Relaxed structures: P63/mmc Ti2AlN(0001) on Cmce KO(111)

15 cells of Ti2AlN(0001) on 3 of KO(111), with [11-20] along [10-1]; the film is strained by +4.3% and −3.7% in the plane and +0.0% along its normal. The learned potential PET-MAD placed the film on the substrate, for up to three pairs of terminations. DFT then relaxed up to 6 Å on each side of the interface, with the rest of the substrate held and the rest of the film rigid, and the same atoms of each slab alone.

The interface (30 Al, 60 K, 30 N, 60 O and 60 Ti atoms), relaxed in r2SCAN+rVV10:
240
Lattice="4.6252 8.017 0 -9.7754 8.017 0 0 0 46.08" pbc="T T F"
K -0.99 3.9 6.962
K -5.965 11.917 6.962
K -1.164 11.917 6.962
O -3.385 4.815 7.518
O 1.415 4.815 7.518
K -7.413 7.412 7.474
K -2.613 7.412 7.474
K 2.187 7.412 7.474
O -3.56 12.832 7.518
O -0.971 1.532 8.107
O -5.946 9.549 8.107
O -1.145 9.549 8.107
O -0.094 0.316 8.251
O -5.069 8.333 8.251
O -0.269 8.333 8.251
O -2.529 5.035 8.745
O 2.272 5.035 8.745
O -2.704 13.052 8.745
K -8.356 10.454 8.774
K -3.556 10.454 8.774
K 1.244 10.454 8.774
K -4.903 5.983 9.466
K -0.103 5.983 9.466
K -5.078 14 9.466
K -0.893 1.014 10.69
K -5.868 9.031 10.69
K -1.068 9.031 10.69
K -2.456 4.49 11.381
K 2.344 4.49 11.381
O -8.254 9.953 11.388
O -3.454 9.953 11.388
O 1.346 9.953 11.388
K -2.631 12.507 11.381
O -5.767 6.648 11.91
O -0.967 6.648 11.91
O 3.834 6.648 11.91
O -4.883 5.427 12.062
O -0.083 5.428 12.062
O -5.058 13.444 12.062
O -2.396 2.13 12.593
K -8.177 7.585 12.598
K -3.377 7.585 12.598
K 1.424 7.585 12.598
O -7.371 10.146 12.593
O -2.571 10.146 12.593
K 0.014 3.055 13.296
K -4.961 11.072 13.296
K -0.161 11.072 13.296
K -5.689 6.15 14.52
K -0.889 6.15 14.52
K -5.864 14.167 14.52
O -8.079 7.075 15.223
O -3.279 7.075 15.223
O 1.521 7.075 15.223
K -7.274 9.637 15.218
K -2.474 9.637 15.218
K 2.327 9.637 15.218
O -0.792 3.777 15.754
O -5.767 11.794 15.754
O -0.967 11.794 15.754
O 0.092 2.557 15.906
O -4.883 10.574 15.906
O -0.083 10.574 15.906
K -3.202 4.715 16.442
K 1.599 4.715 16.442
O -7.196 7.276 16.436
O -2.396 7.276 16.436
O 2.404 7.276 16.436
K -3.377 12.732 16.442
K -9.586 8.202 17.139
K -4.786 8.202 17.139
K 0.014 8.202 17.139
K -0.714 3.279 18.363
K -5.689 11.296 18.363
K -0.889 11.296 18.363
O -3.104 4.205 19.067
O 1.696 4.205 19.067
K -7.099 6.767 19.061
K -2.298 6.767 19.061
K 2.502 6.767 19.061
O -3.279 12.222 19.067
O -0.617 0.907 19.597
O -5.592 8.924 19.597
O -0.792 8.924 19.597
O -4.716 7.711 19.724
O 0.084 7.711 19.724
O -4.89 15.728 19.722
O -2.224 4.405 20.267
K -8.015 9.863 20.283
K -3.214 9.862 20.281
K 1.586 9.863 20.28
O -7.197 12.422 20.266
O -2.399 12.421 20.267
K -4.608 5.336 20.925
K 0.194 5.333 20.927
K -4.779 13.342 20.928
K -0.782 8.348 22.181
K 4.028 8.348 22.179
K -5.579 8.352 22.184
K -2.155 3.966 22.945
O -7.992 9.306 22.889
O -3.198 9.306 22.889
O 1.603 9.296 22.883
K -7.132 11.98 22.943
K -2.333 11.98 22.942
O -5.527 14.075 23.326
O -5.373 6.05 23.36
O -0.567 6.051 23.357
O -4.543 4.871 23.508
O 0.263 4.875 23.517
O -4.732 12.893 23.553
O -7.065 9.579 23.995
O -2.263 9.579 23.986
O 2.535 9.579 23.98
K -7.856 6.996 24.433
K -3.069 6.992 24.43
K 1.737 6.995 24.427
K 0.273 2.435 24.737
K -4.7 10.458 24.747
K 0.096 10.459 24.735
Ti -4.879 4.706 28.125
Ti -2.003 4.708 28.131
Ti 0.876 4.706 28.136
Ti -6.219 7.382 28.137
Ti -0.459 7.385 28.141
Ti 2.42 7.382 28.148
Ti -7.559 10.045 28.127
Ti -1.801 10.047 28.132
Ti -6.013 12.72 28.133
Ti -3.141 12.724 28.138
Ti -0.664 2.034 28.166
Ti -3.341 7.387 28.162
Ti 1.082 10.048 28.157
Ti -4.677 10.05 28.18
Ti -4.475 15.403 28.154
N -3.468 3.817 29.262
N -0.589 3.816 29.267
N -7.685 6.487 29.268
N -4.807 6.486 29.263
N -1.925 6.484 29.267
N 0.954 6.488 29.266
N -9.023 9.16 29.276
N -6.147 9.156 29.269
N -3.262 9.159 29.28
N -0.387 9.159 29.27
N 2.495 9.154 29.275
N -7.483 11.829 29.253
N -4.603 11.835 29.273
N -1.723 11.83 29.255
N -5.941 14.502 29.264
Ti -2.059 2.927 30.431
Ti 0.827 2.928 30.426
Ti -6.274 5.595 30.423
Ti -3.397 5.594 30.425
Ti -0.515 5.597 30.425
Ti 2.365 5.594 30.424
Ti -7.612 8.27 30.431
Ti -4.737 8.266 30.437
Ti -1.851 8.27 30.434
Ti 1.025 8.269 30.433
Ti 3.906 8.268 30.437
Ti -6.078 10.944 30.429
Ti -3.188 10.945 30.431
Ti -0.314 10.945 30.425
Ti -4.532 13.614 30.427
Al -0.619 1.981 32.665
Al -4.838 4.653 32.665
Al -1.957 4.653 32.665
Al 0.923 4.653 32.665
Al -6.176 7.326 32.665
Al -3.296 7.326 32.665
Al -0.416 7.326 32.665
Al 2.464 7.326 32.665
Al -7.514 9.998 32.665
Al -4.634 9.998 32.665
Al -1.754 9.998 32.665
Al 1.126 9.998 32.665
Al -5.973 12.67 32.665
Al -3.092 12.67 32.665
Al -4.431 15.343 32.665
Ti -2.041 2.898 34.871
Ti 0.839 2.898 34.871
Ti -6.26 5.571 34.871
Ti -3.38 5.571 34.871
Ti -0.5 5.571 34.871
Ti 2.38 5.571 34.871
Ti -7.598 8.243 34.871
Ti -4.718 8.243 34.871
Ti -1.838 8.243 34.871
Ti 1.042 8.243 34.871
Ti 3.922 8.243 34.871
Ti -6.056 10.915 34.871
Ti -3.176 10.915 34.871
Ti -0.296 10.915 34.871
Ti -4.515 13.588 34.871
N -3.452 3.795 36.031
N -0.572 3.795 36.031
N -7.671 6.467 36.031
N -4.791 6.467 36.031
N -1.911 6.467 36.031
N 0.97 6.467 36.031
N -9.009 9.14 36.031
N -6.129 9.14 36.031
N -3.249 9.14 36.031
N -0.369 9.14 36.031
N 2.511 9.14 36.031
N -7.468 11.812 36.031
N -4.587 11.812 36.031
N -1.707 11.812 36.031
N -5.926 14.484 36.031
Ti -0.646 2.022 37.194
Ti -4.865 4.694 37.194
Ti -1.985 4.694 37.194
Ti 0.895 4.694 37.194
Ti -6.203 7.366 37.194
Ti -3.323 7.367 37.194
Ti -0.443 7.367 37.194
Ti 2.437 7.367 37.194
Ti -7.542 10.039 37.194
Ti -4.661 10.039 37.194
Ti -1.781 10.039 37.194
Ti 1.099 10.039 37.194
Ti -6 12.711 37.194
Ti -3.12 12.711 37.194
Ti -4.458 15.384 37.194
Al -2.076 2.952 39.425
Al 0.804 2.952 39.425
Al -6.295 5.625 39.425
Al -3.414 5.625 39.425
Al -0.534 5.625 39.425
Al 2.346 5.625 39.425
Al -7.633 8.297 39.425
Al -4.753 8.297 39.425
Al -1.873 8.297 39.425
Al 1.007 8.297 39.425
Al 3.888 8.297 39.425
Al -6.091 10.969 39.425
Al -3.211 10.969 39.425
Al -0.331 10.969 39.425
Al -4.55 13.642 39.425

The strained slab of P63/mmc Ti2AlN(0001) alone (30 Al, 30 N and 60 Ti atoms), relaxed in r2SCAN+rVV10:
120
Lattice="4.6252 8.017 0 -9.7754 8.017 0 0 0 25.6" pbc="T T F"
Ti -0.687 2.054 7.159
Ti -4.905 4.726 7.16
Ti -2.025 4.726 7.16
Ti 0.855 4.726 7.16
Ti -6.244 7.398 7.16
Ti -3.364 7.398 7.16
Ti -0.484 7.398 7.16
Ti 2.396 7.398 7.16
Ti -7.582 10.07 7.16
Ti -4.702 10.07 7.16
Ti -1.822 10.07 7.16
Ti 1.058 10.07 7.16
Ti -6.04 12.743 7.159
Ti -3.16 12.743 7.16
Ti -4.499 15.415 7.16
N -3.492 3.834 8.285
N -0.612 3.834 8.285
N -7.711 6.507 8.285
N -4.831 6.507 8.285
N -1.95 6.507 8.285
N 0.93 6.507 8.285
N -9.049 9.179 8.285
N -6.169 9.179 8.285
N -3.289 9.179 8.285
N -0.409 9.179 8.285
N 2.471 9.179 8.285
N -7.507 11.851 8.285
N -4.627 11.851 8.285
N -1.747 11.851 8.285
N -5.966 14.524 8.285
Ti -2.082 2.945 9.441
Ti 0.798 2.945 9.441
Ti -6.3 5.618 9.441
Ti -3.42 5.618 9.441
Ti -0.54 5.618 9.441
Ti 2.34 5.618 9.441
Ti -7.639 8.29 9.441
Ti -4.758 8.29 9.441
Ti -1.878 8.29 9.441
Ti 1.002 8.29 9.441
Ti 3.882 8.29 9.441
Ti -6.097 10.962 9.441
Ti -3.217 10.962 9.441
Ti -0.337 10.962 9.441
Ti -4.555 13.635 9.441
Al -0.648 2.007 11.68
Al -4.866 4.68 11.68
Al -1.986 4.68 11.68
Al 0.894 4.68 11.68
Al -6.205 7.352 11.68
Al -3.325 7.352 11.68
Al -0.444 7.352 11.68
Al 2.436 7.352 11.68
Al -7.543 10.024 11.68
Al -4.663 10.024 11.68
Al -1.783 10.024 11.68
Al 1.097 10.024 11.68
Al -6.001 12.697 11.68
Al -3.121 12.697 11.68
Al -4.46 15.369 11.68
Ti -2.07 2.925 13.886
Ti 0.81 2.925 13.886
Ti -6.289 5.597 13.886
Ti -3.409 5.597 13.886
Ti -0.528 5.597 13.886
Ti 2.352 5.597 13.886
Ti -7.627 8.269 13.886
Ti -4.747 8.269 13.886
Ti -1.867 8.269 13.886
Ti 1.013 8.269 13.886
Ti 3.893 8.269 13.886
Ti -6.085 10.942 13.886
Ti -3.205 10.942 13.886
Ti -0.325 10.942 13.886
Ti -4.544 13.614 13.886
N -3.481 3.821 15.046
N -0.601 3.821 15.046
N -7.7 6.493 15.046
N -4.82 6.494 15.046
N -1.939 6.494 15.046
N 0.941 6.494 15.046
N -9.038 9.166 15.046
N -6.158 9.166 15.046
N -3.278 9.166 15.046
N -0.398 9.166 15.046
N 2.482 9.166 15.046
N -7.496 11.838 15.046
N -4.616 11.838 15.046
N -1.736 11.838 15.046
N -5.955 14.511 15.046
Ti -0.675 2.048 16.21
Ti -4.894 4.72 16.21
Ti -2.014 4.72 16.21
Ti 0.867 4.72 16.21
Ti -6.232 7.393 16.21
Ti -3.352 7.393 16.21
Ti -0.472 7.393 16.21
Ti 2.408 7.393 16.21
Ti -7.571 10.065 16.21
Ti -4.69 10.065 16.21
Ti -1.81 10.065 16.21
Ti 1.07 10.065 16.21
Ti -6.029 12.737 16.21
Ti -3.149 12.737 16.21
Ti -4.487 15.41 16.21
Al -2.105 2.978 18.441
Al 0.775 2.978 18.441
Al -6.324 5.651 18.441
Al -3.443 5.651 18.441
Al -0.563 5.651 18.441
Al 2.317 5.651 18.441
Al -7.662 8.323 18.441
Al -4.782 8.323 18.441
Al -1.902 8.323 18.441
Al 0.978 8.323 18.441
Al 3.859 8.323 18.441
Al -6.12 10.995 18.441
Al -3.24 10.995 18.441
Al -0.36 10.995 18.441
Al -4.578 13.668 18.441

The interface (30 Al, 60 K, 30 N, 60 O and 60 Ti atoms), relaxed in r2SCAN+rVV10:
240
Lattice="4.6252 8.017 0 -9.7754 8.017 0 0 0 46.08" pbc="T T F"
K -0.99 3.9 6.91
K -5.965 11.917 6.91
K -1.164 11.917 6.91
K -7.413 7.412 7.422
K -2.613 7.412 7.422
K 2.187 7.412 7.422
O -3.385 4.815 7.466
O 1.415 4.815 7.466
O -3.56 12.832 7.466
O -0.971 1.532 8.055
O -5.946 9.549 8.055
O -1.145 9.549 8.055
O -0.094 0.316 8.199
O -5.069 8.333 8.199
O -0.269 8.333 8.199
O -2.529 5.035 8.693
O 2.272 5.035 8.693
K -8.356 10.454 8.722
K -3.556 10.454 8.722
K 1.244 10.454 8.722
O -2.704 13.052 8.693
K -4.903 5.983 9.415
K -0.103 5.983 9.415
K -5.078 14 9.415
K -0.893 1.014 10.638
K -5.868 9.031 10.638
K -1.068 9.031 10.638
K -2.456 4.49 11.329
K 2.344 4.49 11.329
O -8.254 9.953 11.336
O -3.454 9.953 11.336
O 1.346 9.953 11.336
K -2.631 12.507 11.329
O -5.767 6.648 11.858
O -0.967 6.648 11.858
O 3.834 6.648 11.858
O -4.883 5.427 12.01
O -0.083 5.428 12.01
O -5.058 13.444 12.01
O -2.396 2.13 12.541
K -8.177 7.585 12.546
K -3.377 7.585 12.546
K 1.424 7.585 12.546
O -7.371 10.146 12.541
O -2.571 10.146 12.541
K 0.014 3.055 13.244
K -4.961 11.072 13.244
K -0.161 11.072 13.244
K -5.689 6.15 14.468
K -0.889 6.15 14.468
K -5.864 14.167 14.468
O -8.079 7.075 15.171
O -3.279 7.075 15.171
O 1.521 7.075 15.171
K -7.274 9.637 15.166
K -2.474 9.637 15.166
K 2.327 9.637 15.166
O -0.792 3.777 15.702
O -5.767 11.794 15.702
O -0.967 11.794 15.702
O 0.092 2.557 15.854
O -4.883 10.574 15.854
O -0.083 10.574 15.854
K -3.202 4.715 16.39
K 1.599 4.715 16.39
O -7.196 7.276 16.384
O -2.396 7.276 16.384
O 2.404 7.276 16.384
K -3.377 12.732 16.39
K -9.586 8.202 17.088
K -4.786 8.202 17.088
K 0.014 8.202 17.088
K -0.714 3.279 18.312
K -5.689 11.296 18.312
K -0.889 11.296 18.312
O -3.104 4.205 19.015
O 1.696 4.205 19.015
K -7.099 6.767 19.009
K -2.298 6.767 19.009
K 2.502 6.767 19.009
O -3.279 12.222 19.015
O -0.617 0.907 19.546
O -5.592 8.924 19.546
O -0.792 8.924 19.546
O -4.716 7.711 19.68
O 0.083 7.71 19.683
O -4.892 15.727 19.681
O -2.224 4.404 20.216
K -8.017 9.863 20.24
K -3.218 9.861 20.24
K 1.583 9.862 20.241
O -7.2 12.421 20.217
O -2.4 12.421 20.216
K -4.606 5.335 20.889
K 0.196 5.336 20.892
K -4.781 13.353 20.892
K -5.581 8.335 22.141
K -0.781 8.338 22.146
K 4.02 8.335 22.143
K -2.146 3.936 22.874
O -7.988 9.28 22.864
O -3.187 9.279 22.862
O 1.614 9.273 22.867
K -2.325 11.947 22.871
K -7.12 11.954 22.88
O -5.383 6.025 23.336
O -0.581 6.029 23.342
O -5.556 14.044 23.351
O -4.539 4.836 23.47
O 0.264 4.843 23.477
O -4.705 12.858 23.471
O -2.283 9.547 24
O -7.066 9.56 23.983
O 2.535 9.559 23.988
K -7.867 6.965 24.326
K -3.071 6.956 24.326
K 1.737 6.962 24.329
K 0.275 2.431 24.66
K -4.701 10.444 24.668
K 0.102 10.451 24.659
Al -3.218 3.668 27.905
Al -0.347 3.666 27.926
Al -7.457 6.28 27.946
Al -4.578 6.286 27.923
Al -1.696 6.298 27.935
Al 1.18 6.268 27.939
Al -8.797 8.914 27.92
Al -5.928 8.927 27.907
Al -0.164 8.893 27.922
Al -3.031 8.96 27.895
Al 2.719 8.969 27.887
Al -7.241 11.647 27.871
Al -4.358 11.702 27.932
Al -1.484 11.653 27.898
Al -5.711 14.321 27.92
Ti -1.802 2.685 30.13
Ti 1.081 2.682 30.128
Ti -6.021 5.354 30.143
Ti -3.141 5.358 30.15
Ti -0.264 5.359 30.147
Ti 2.62 5.352 30.142
Ti -7.36 8.026 30.144
Ti -4.479 8.028 30.144
Ti -1.603 8.028 30.145
Ti 1.283 8.026 30.143
Ti 4.158 8.029 30.146
Ti -5.817 10.7 30.129
Ti -2.937 10.702 30.129
Ti -0.055 10.698 30.127
Ti -4.279 13.379 30.151
N -0.388 1.783 31.308
N -4.608 4.448 31.311
N -1.728 4.45 31.315
N 1.152 4.45 31.311
N -5.946 7.124 31.316
N -3.067 7.125 31.319
N -0.186 7.127 31.317
N 2.694 7.122 31.316
N -7.283 9.798 31.309
N -4.404 9.8 31.308
N -1.523 9.8 31.308
N 1.357 9.798 31.308
N -5.743 12.466 31.314
N -2.863 12.468 31.313
N -4.202 15.145 31.319
Ti -3.194 3.547 32.474
Ti -0.314 3.549 32.474
Ti -7.412 6.223 32.48
Ti -4.533 6.222 32.478
Ti -1.653 6.223 32.48
Ti 1.229 6.222 32.478
Ti -8.751 8.898 32.475
Ti -5.87 8.896 32.473
Ti -2.991 8.898 32.474
Ti -0.11 8.897 32.474
Ti 2.77 8.896 32.473
Ti -7.209 11.565 32.473
Ti -4.329 11.565 32.474
Ti -1.449 11.565 32.473
Ti -5.669 14.239 32.479
Al -1.752 2.601 34.695
Al 1.129 2.601 34.695
Al -5.97 5.273 34.695
Al -3.09 5.273 34.695
Al -0.21 5.273 34.695
Al 2.67 5.273 34.695
Al -7.309 7.945 34.695
Al -4.428 7.945 34.695
Al -1.548 7.945 34.695
Al 1.332 7.945 34.695
Al 4.212 7.945 34.695
Al -5.767 10.618 34.695
Al -2.887 10.618 34.695
Al -0.007 10.618 34.695
Al -4.225 13.29 34.695
Ti -3.175 3.516 36.916
Ti -0.295 3.516 36.916
Ti -7.393 6.188 36.916
Ti -4.513 6.188 36.916
Ti -1.633 6.188 36.916
Ti 1.247 6.188 36.916
Ti -8.732 8.861 36.916
Ti -5.852 8.861 36.916
Ti -2.971 8.861 36.916
Ti -0.091 8.861 36.916
Ti 2.789 8.861 36.916
Ti -7.19 11.533 36.916
Ti -4.31 11.533 36.916
Ti -1.43 11.533 36.916
Ti -5.648 14.205 36.916
N -0.368 1.744 38.068
N -4.587 4.417 38.068
N -1.707 4.417 38.068
N 1.173 4.417 38.068
N -5.925 7.089 38.068
N -3.045 7.089 38.068
N -0.165 7.089 38.068
N 2.715 7.089 38.068
N -7.264 9.761 38.068
N -4.384 9.761 38.068
N -1.503 9.761 38.068
N 1.377 9.761 38.068
N -5.722 12.434 38.068
N -2.842 12.434 38.068
N -4.18 15.106 38.068
Ti -1.776 2.63 39.217
Ti 1.104 2.63 39.217
Ti -5.995 5.302 39.217
Ti -3.115 5.302 39.217
Ti -0.235 5.302 39.217
Ti 2.645 5.302 39.217
Ti -7.333 7.974 39.217
Ti -4.453 7.974 39.217
Ti -1.573 7.974 39.217
Ti 1.307 7.974 39.217
Ti 4.187 7.974 39.217
Ti -5.792 10.647 39.217
Ti -2.911 10.647 39.217
Ti -0.031 10.647 39.217
Ti -4.25 13.319 39.217

The strained slab of P63/mmc Ti2AlN(0001) alone (30 Al, 30 N and 60 Ti atoms), relaxed in r2SCAN+rVV10:
120
Lattice="4.6252 8.017 0 -9.7754 8.017 0 0 0 25.6" pbc="T T F"
Al -3.245 3.632 7.148
Al -0.365 3.632 7.147
Al -7.464 6.304 7.148
Al -4.584 6.304 7.148
Al -1.704 6.304 7.147
Al 1.177 6.304 7.148
Al -8.802 8.976 7.148
Al -5.922 8.976 7.147
Al -3.042 8.976 7.148
Al -0.162 8.976 7.148
Al 2.718 8.976 7.148
Al -7.26 11.649 7.147
Al -4.38 11.649 7.147
Al -1.5 11.649 7.147
Al -5.719 14.321 7.148
Ti -1.818 2.706 9.365
Ti 1.062 2.706 9.365
Ti -6.037 5.379 9.365
Ti -3.156 5.379 9.365
Ti -0.276 5.379 9.365
Ti 2.604 5.379 9.365
Ti -7.375 8.051 9.365
Ti -4.495 8.051 9.365
Ti -1.615 8.051 9.365
Ti 1.266 8.051 9.366
Ti 4.146 8.051 9.365
Ti -5.833 10.723 9.365
Ti -2.953 10.723 9.365
Ti -0.073 10.723 9.365
Ti -4.291 13.396 9.365
N -0.405 1.804 10.541
N -4.624 4.476 10.541
N -1.744 4.476 10.541
N 1.136 4.477 10.541
N -5.962 7.149 10.541
N -3.082 7.149 10.541
N -0.202 7.149 10.541
N 2.678 7.149 10.541
N -7.301 9.821 10.541
N -4.42 9.821 10.541
N -1.54 9.821 10.541
N 1.34 9.821 10.541
N -5.759 12.493 10.541
N -2.879 12.493 10.541
N -4.217 15.166 10.541
Ti -3.212 3.577 11.703
Ti -0.332 3.577 11.703
Ti -7.43 6.249 11.703
Ti -4.55 6.249 11.703
Ti -1.67 6.249 11.703
Ti 1.21 6.249 11.703
Ti -8.769 8.921 11.703
Ti -5.889 8.921 11.703
Ti -3.009 8.921 11.703
Ti -0.129 8.921 11.703
Ti 2.752 8.921 11.703
Ti -7.227 11.594 11.703
Ti -4.347 11.594 11.703
Ti -1.467 11.594 11.703
Ti -5.685 14.266 11.703
Al -1.778 2.639 13.92
Al 1.102 2.639 13.92
Al -5.997 5.311 13.92
Al -3.117 5.311 13.92
Al -0.237 5.311 13.92
Al 2.643 5.311 13.92
Al -7.335 7.983 13.92
Al -4.455 7.983 13.92
Al -1.575 7.984 13.92
Al 1.305 7.984 13.92
Al 4.185 7.984 13.92
Al -5.794 10.656 13.92
Al -2.914 10.656 13.92
Al -0.033 10.656 13.92
Al -4.252 13.328 13.92
Ti -3.202 3.554 16.141
Ti -0.322 3.554 16.141
Ti -7.42 6.226 16.141
Ti -4.54 6.226 16.141
Ti -1.66 6.226 16.141
Ti 1.22 6.226 16.141
Ti -8.759 8.899 16.141
Ti -5.879 8.899 16.141
Ti -2.998 8.899 16.141
Ti -0.118 8.899 16.141
Ti 2.762 8.899 16.141
Ti -7.217 11.571 16.141
Ti -4.337 11.571 16.141
Ti -1.457 11.571 16.141
Ti -5.675 14.243 16.141
N -0.395 1.783 17.293
N -4.614 4.455 17.293
N -1.734 4.455 17.293
N 1.146 4.455 17.293
N -5.952 7.127 17.293
N -3.072 7.127 17.293
N -0.192 7.127 17.293
N 2.688 7.127 17.293
N -7.291 9.8 17.293
N -4.41 9.8 17.293
N -1.53 9.8 17.293
N 1.35 9.8 17.293
N -5.749 12.472 17.293
N -2.869 12.472 17.293
N -4.207 15.144 17.293
Ti -1.803 2.668 18.442
Ti 1.077 2.668 18.442
Ti -6.022 5.34 18.442
Ti -3.142 5.34 18.442
Ti -0.262 5.34 18.442
Ti 2.619 5.34 18.442
Ti -7.36 8.013 18.442
Ti -4.48 8.013 18.442
Ti -1.6 8.013 18.442
Ti 1.28 8.013 18.442
Ti 4.16 8.013 18.442
Ti -5.819 10.685 18.442
Ti -2.938 10.685 18.442
Ti -0.058 10.685 18.442
Ti -4.277 13.357 18.442
